Relaxed surfaces of Pd5Se2 (C2/c)

Miller indices refer to the conventional cell with roughly a = 13.9 Å, b = 6.1 Å, c = 5.6 Å, beta = 93.3°. A slab's termination, or an adsorbate's site, needn't be the most stable one. Unless it was free, the lattice is the bulk crystal's, which may come from another functional.

A (310) slab (60 Pd and 24 Se atoms), relaxed in RPBE with the first 46 atoms held:
84
Lattice="11.264 0 0 5.1034 11.5699 0 0 0 24.3344" pbc="T T F"
Se 13.034 10.322 5.217
Se 10.043 7.2 5.516
Se 4.811 6.939 5.942
Se 7.315 11.202 5.894
Se 5.059 1.957 6.113
Pd 9.189 9.498 6.1
Se 9.37 1.743 6.162
Pd 14.749 9.007 6.219
Pd 11.913 8.498 6.347
Pd 6.3 8.931 6.314
Pd 16.133 11.429 6.338
Pd 11.282 11.346 6.548
Pd 13.931 6.406 7.056
Pd 1.728 1.706 7.247
Pd 3.925 3.779 7.33
Pd 8.393 7.141 7.339
Pd 7.177 2.188 7.372
Pd 9.419 3.86 7.387
Pd 11.112 6.031 7.408
Se 12.818 4.278 7.9
Pd 5.728 6.983 8.244
Pd 4.323 1.077 8.313
Se 7.345 4.923 8.303
Pd 13.2 10.23 8.252
Pd 7.57 10.419 8.293
Pd 9.733 1.006 8.482
Pd 10.389 9.72 8.646
Pd 4.795 9.702 8.657
Pd 5.489 3.577 9.596
Pd 11.121 3.577 9.596
Pd 3.695 5.87 9.649
Pd 9.327 5.87 9.649
Se 8.541 8.461 9.711
Se 14.173 8.461 9.711
Pd 1.057 0.652 9.754
Pd 6.689 0.652 9.754
Pd 2.673 3.085 9.967
Pd 8.305 3.085 9.967
Se 4.482 1.604 10.848
Se 10.114 1.604 10.848
Pd 6.334 9.249 10.928
Pd 11.966 9.249 10.928
Pd 8.976 10.692 10.906
Pd 14.608 10.692 10.906
Se 5.725 6.767 10.987
Se 11.357 6.767 10.987
Pd 7.375 5.133 11.688
Pd 13.141 5.233 11.666
Pd 3.604 7.753 12.016
Se 12.415 11.495 12.024
Pd 10.221 4.725 12.097
Pd 9.293 7.795 12.062
Se 6.802 11.499 12.101
Pd 6.634 2.369 12.186
Pd 12.228 2.569 12.204
Pd 4.162 3.792 12.238
Pd 4.987 10.243 13.18
Pd 10.553 10.371 13.187
Pd 6.228 7.347 13.394
Pd 12.141 7.297 13.354
Pd 13.452 9.759 13.42
Se 8.431 3.555 13.581
Pd 7.85 9.649 13.598
Se 2.597 3.332 14.105
Pd 3.426 5.798 14.091
Pd 6.117 4.507 14.162
Pd 8.651 5.955 14.212
Pd 4.733 2.063 14.433
Pd 10.405 2.268 14.393
Pd 11.828 4.73 14.353
Pd 1.77 1.035 14.552
Pd 7.523 1.683 14.942
Pd 10.089 8.232 14.988
Pd 4.042 8.426 15.051
Pd 14.616 11.185 15.408
Se 5.347 6.39 15.52
Se 12.895 8.38 15.509
Pd 11.91 10.629 15.64
Pd 9.069 11.15 15.591
Pd 5.987 10.298 15.782
Se 10.405 5.945 15.875
Se 8.018 8.998 16.051
Se 11.237 0.994 16.331
Se 5.67 1.1 16.471

A (111) slab with OH added as an adsorbate (1 H, 1 O, 60 Pd and 24 Se atoms), relaxed in RPBE with the first 42 atoms held:
86
Lattice="8.3481 0 0 3.8353 14.7679 0 0 0 26.0561" pbc="T T F"
Se 6.924 13.183 5.917
Se 6.146 5.463 5.966
Pd 4.916 14.63 6.549
Pd 6.756 7.69 6.618
Pd 3.979 0.626 6.658
Pd 9.258 12.88 7.039
Pd 5.037 11.832 7.143
Pd 8.319 5.326 7.226
Pd 6.73 0.821 7.355
Se 5.251 9.426 7.392
Se 8.547 2.591 7.548
Pd 6.159 3.598 7.548
Se 10.014 10.417 7.492
Pd 7.507 10.489 7.522
Pd 9.181 8.054 7.624
Se 11.544 13.398 7.846
Se 3.909 2.698 7.991
Pd 4.866 6.016 8.123
Se 2.249 6.12 8.059
Pd 6.857 13.398 8.436
Pd 1.924 1.218 8.789
Pd 3.488 8.376 8.756
Pd 6.626 8.185 9.348
Pd 4.834 0.781 9.4
Pd 1.4 4.037 9.458
Pd 3.318 11.421 9.458
Pd 7.275 2.405 9.808
Pd 7.21 5.413 9.83
Pd 9.193 9.789 9.808
Pd 9.128 12.797 9.83
Pd 4.737 3.781 10.18
Pd 6.654 11.165 10.18
Pd 9.64 6.963 10.346
Pd 11.558 14.347 10.346
Pd 4.606 6.7 11.088
Pd 6.523 14.084 11.088
Pd 1.282 1.849 11.375
Pd 3.199 9.233 11.375
Se 3.767 1.613 11.482
Se 2.705 5.032 11.463
Se 5.684 8.997 11.482
Se 4.623 12.416 11.463
Se 6.204 4.797 12.031
Se 8.108 12.202 11.998
Se 7.237 1.431 12.148
Se 9.119 8.794 12.088
Pd 10.556 11.833 12.098
Pd 8.685 4.622 12.265
Pd 9.236 14.462 12.341
Pd 7.237 7.118 12.502
Pd 2.137 6.925 13.197
Pd 7.13 10.103 13.343
Pd 4.003 14.222 13.294
Pd 5.527 2.746 13.541
Pd 2.76 0.926 13.604
Pd 2.776 3.841 13.631
Pd 4.709 8.417 13.694
Pd 4.487 11.419 13.726
Pd 5.069 5.635 14.032
Pd 8.603 2.452 14.054
Pd 10.385 9.759 14.147
Pd 7.068 12.995 14.154
Pd 10.131 12.636 14.716
Pd 7.795 5.021 14.948
Pd 5.021 0.361 15.001
Pd 7.03 7.696 15.328
Se 9.577 7.714 15.495
Se 8.049 11.18 15.528
Se 0.19 0.347 15.664
Pd 2.527 5.697 15.761
Pd 5.799 10.197 15.931
Se 1.835 3.338 15.976
Se 3.394 11.143 16.003
Pd 4.346 3.359 16.166
Pd 3.546 8.478 16.236
Pd 5.151 12.977 16.194
Pd 6.806 2.064 16.254
Pd 2.508 0.869 16.372
Pd 4.999 6.091 16.713
Se 6.622 4.361 16.991
Pd 7.883 13.25 16.951
Pd 10.763 14.023 17.084
Se 4.798 0.905 17.409
Se 5.732 8.257 17.439
O 9.585 12.715 18.323
H 9.406 13.189 19.153

A (111) slab with OH added as an adsorbate (1 H, 1 O, 60 Pd and 24 Se atoms), relaxed in RPBE with the first 42 atoms held:
86
Lattice="8.3481 0 0 3.8353 14.7679 0 0 0 26.0561" pbc="T T F"
Se 6.924 13.183 5.917
Se 6.146 5.463 5.966
Pd 4.916 14.63 6.549
Pd 6.756 7.69 6.618
Pd 3.979 0.626 6.658
Pd 9.258 12.88 7.039
Pd 5.037 11.832 7.143
Pd 8.319 5.326 7.226
Pd 6.73 0.821 7.355
Se 5.251 9.426 7.392
Se 8.547 2.591 7.548
Pd 6.159 3.598 7.548
Se 10.014 10.417 7.492
Pd 7.507 10.489 7.522
Pd 9.181 8.054 7.624
Se 11.544 13.398 7.846
Se 3.909 2.698 7.991
Pd 4.866 6.016 8.123
Se 2.249 6.12 8.059
Pd 6.857 13.398 8.436
Pd 1.924 1.218 8.789
Pd 3.488 8.376 8.756
Pd 6.626 8.185 9.348
Pd 4.834 0.781 9.4
Pd 1.4 4.037 9.458
Pd 3.318 11.421 9.458
Pd 7.275 2.405 9.808
Pd 7.21 5.413 9.83
Pd 9.193 9.789 9.808
Pd 9.128 12.797 9.83
Pd 4.737 3.781 10.18
Pd 6.654 11.165 10.18
Pd 9.64 6.963 10.346
Pd 11.558 14.347 10.346
Pd 4.606 6.7 11.088
Pd 6.523 14.084 11.088
Pd 1.282 1.849 11.375
Pd 3.199 9.233 11.375
Se 3.767 1.613 11.482
Se 2.705 5.032 11.463
Se 5.684 8.997 11.482
Se 4.623 12.416 11.463
Se 6.205 4.816 12.023
Se 8.117 12.218 11.992
Se 9.139 8.797 12.087
Pd 10.563 11.82 12.086
Se 7.24 1.465 12.175
Pd 8.7 4.624 12.265
Pd 9.254 14.473 12.329
Pd 7.256 7.123 12.493
Pd 2.124 6.922 13.21
Pd 7.12 10.085 13.293
Pd 4.066 14.29 13.27
Pd 2.815 0.931 13.628
Pd 2.879 3.835 13.629
Pd 5.789 2.91 13.707
Pd 4.676 8.472 13.701
Pd 4.476 11.536 13.783
Pd 5.087 5.716 14.028
Pd 8.696 2.498 14.081
Pd 7.068 12.986 14.133
Pd 10.376 9.776 14.201
Pd 10.048 12.653 14.67
Pd 7.819 5.041 14.937
Pd 5.136 0.455 14.976
Pd 7.048 7.718 15.3
Se 8.126 11.077 15.434
Se 9.616 7.689 15.518
Se 0.439 0.402 15.644
Pd 2.655 5.715 15.753
Pd 5.809 10.199 15.874
Se 2.023 3.339 15.975
Se 3.391 11.276 16.031
Pd 4.506 3.391 16.197
Pd 6.975 2.049 16.338
Pd 3.57 8.494 16.27
Pd 2.738 0.948 16.426
Pd 5.271 12.991 16.4
Pd 5.108 6.117 16.742
Pd 8.08 13.224 16.849
Pd 10.871 14.004 16.925
Se 6.735 4.373 17.026
Se 5.775 8.314 17.435
Se 5.08 0.754 17.492
O 6.531 12.74 18.239
H 6.577 11.775 18.36

A (111) slab with O2H added as an adsorbate (1 H, 2 O, 60 Pd and 24 Se atoms), relaxed in RPBE with the first 42 atoms held:
87
Lattice="8.3481 0 0 3.8353 14.7679 0 0 0 26.0561" pbc="T T F"
Se 6.924 13.183 5.917
Se 6.146 5.463 5.966
Pd 4.916 14.63 6.549
Pd 6.756 7.69 6.618
Pd 3.979 0.626 6.658
Pd 9.258 12.88 7.039
Pd 5.037 11.832 7.143
Pd 8.319 5.326 7.226
Pd 6.73 0.821 7.355
Se 5.251 9.426 7.392
Se 8.547 2.591 7.548
Pd 6.159 3.598 7.548
Se 10.014 10.417 7.492
Pd 7.507 10.489 7.522
Pd 9.181 8.054 7.624
Se 11.544 13.398 7.846
Se 3.909 2.698 7.991
Pd 4.866 6.016 8.123
Se 2.249 6.12 8.059
Pd 6.857 13.398 8.436
Pd 1.924 1.218 8.789
Pd 3.488 8.376 8.756
Pd 6.626 8.185 9.348
Pd 4.834 0.781 9.4
Pd 1.4 4.037 9.458
Pd 3.318 11.421 9.458
Pd 7.275 2.405 9.808
Pd 7.21 5.413 9.83
Pd 9.193 9.789 9.808
Pd 9.128 12.797 9.83
Pd 4.737 3.781 10.18
Pd 6.654 11.165 10.18
Pd 9.64 6.963 10.346
Pd 11.558 14.347 10.346
Pd 4.606 6.7 11.088
Pd 6.523 14.084 11.088
Pd 1.282 1.849 11.375
Pd 3.199 9.233 11.375
Se 3.767 1.613 11.482
Se 2.705 5.032 11.463
Se 5.684 8.997 11.482
Se 4.623 12.416 11.463
Se 6.205 4.803 12.034
Se 8.118 12.205 11.981
Se 9.134 8.799 12.094
Pd 10.563 11.848 12.124
Se 7.226 1.45 12.154
Pd 8.692 4.627 12.281
Pd 9.239 14.472 12.346
Pd 7.248 7.121 12.482
Pd 2.147 6.925 13.201
Pd 7.134 10.115 13.315
Pd 4.013 14.238 13.263
Pd 2.766 0.926 13.608
Pd 5.652 2.839 13.643
Pd 2.822 3.83 13.629
Pd 4.714 8.454 13.693
Pd 4.509 11.44 13.735
Pd 5.041 5.687 14.015
Pd 8.635 2.46 14.062
Pd 7.118 13.007 14.135
Pd 10.401 9.784 14.172
Pd 10.197 12.69 14.766
Pd 7.725 4.988 14.945
Pd 5.052 0.419 15
Pd 7.049 7.701 15.294
Se 9.607 7.71 15.497
Se 8.128 11.151 15.476
Se 0.207 0.355 15.627
Pd 2.565 5.692 15.759
Pd 5.852 10.226 15.934
Se 1.877 3.33 15.965
Se 3.432 11.126 16.02
Pd 4.376 3.349 16.201
Pd 3.584 8.468 16.227
Pd 5.151 12.996 16.189
Pd 6.855 2.062 16.317
Pd 2.544 0.873 16.382
Pd 5.03 6.092 16.717
Pd 7.899 13.245 16.851
Se 6.633 4.355 17.037
Pd 10.826 14.064 17.198
Se 4.853 0.851 17.428
Se 5.783 8.262 17.415
O 10.373 12.859 18.786
O 8.938 12.598 19.012
H 8.947 11.621 19.055

A (111) slab with O2H added as an adsorbate (1 H, 2 O, 60 Pd and 24 Se atoms), relaxed in RPBE with the first 42 atoms held:
87
Lattice="8.3481 0 0 3.8353 14.7679 0 0 0 26.0561" pbc="T T F"
Se 6.924 13.183 5.917
Se 6.146 5.463 5.966
Pd 4.916 14.63 6.549
Pd 6.756 7.69 6.618
Pd 3.979 0.626 6.658
Pd 9.258 12.88 7.039
Pd 5.037 11.832 7.143
Pd 8.319 5.326 7.226
Pd 6.73 0.821 7.355
Se 5.251 9.426 7.392
Se 8.547 2.591 7.548
Pd 6.159 3.598 7.548
Se 10.014 10.417 7.492
Pd 7.507 10.489 7.522
Pd 9.181 8.054 7.624
Se 11.544 13.398 7.846
Se 3.909 2.698 7.991
Pd 4.866 6.016 8.123
Se 2.249 6.12 8.059
Pd 6.857 13.398 8.436
Pd 1.924 1.218 8.789
Pd 3.488 8.376 8.756
Pd 6.626 8.185 9.348
Pd 4.834 0.781 9.4
Pd 1.4 4.037 9.458
Pd 3.318 11.421 9.458
Pd 7.275 2.405 9.808
Pd 7.21 5.413 9.83
Pd 9.193 9.789 9.808
Pd 9.128 12.797 9.83
Pd 4.737 3.781 10.18
Pd 6.654 11.165 10.18
Pd 9.64 6.963 10.346
Pd 11.558 14.347 10.346
Pd 4.606 6.7 11.088
Pd 6.523 14.084 11.088
Pd 1.282 1.849 11.375
Pd 3.199 9.233 11.375
Se 3.767 1.613 11.482
Se 2.705 5.032 11.463
Se 5.684 8.997 11.482
Se 4.623 12.416 11.463
Se 6.207 4.813 12.022
Se 8.116 12.225 11.998
Se 9.138 8.798 12.086
Pd 10.563 11.82 12.083
Se 7.24 1.467 12.17
Pd 8.703 4.631 12.264
Pd 9.251 14.474 12.333
Pd 7.254 7.124 12.495
Pd 2.132 6.927 13.209
Pd 4.063 14.282 13.246
Pd 7.117 10.088 13.299
Pd 2.811 0.927 13.631
Pd 2.876 3.829 13.627
Pd 5.776 2.891 13.7
Pd 4.684 8.471 13.704
Pd 4.473 11.535 13.784
Pd 5.083 5.707 14.021
Pd 8.687 2.502 14.078
Pd 7.047 12.977 14.149
Pd 10.39 9.775 14.187
Pd 10.052 12.639 14.664
Pd 7.815 5.048 14.932
Pd 5.123 0.419 14.992
Pd 7.051 7.727 15.299
Se 8.112 11.083 15.444
Se 9.621 7.7 15.516
Se 0.442 0.367 15.628
Pd 2.637 5.707 15.751
Pd 5.797 10.21 15.883
Se 2.007 3.328 15.968
Se 3.411 11.327 16.062
Pd 4.494 3.37 16.188
Pd 6.977 2.033 16.321
Pd 3.575 8.488 16.266
Pd 2.732 0.933 16.442
Pd 5.274 13.021 16.471
Pd 5.102 6.109 16.727
Pd 8.067 13.227 16.875
Pd 10.874 13.986 16.933
Se 6.725 4.358 17.012
Se 5.779 8.305 17.425
Se 5.089 0.767 17.5
O 6.697 12.37 18.23
O 6.499 13.141 19.46
H 7.039 12.611 20.079
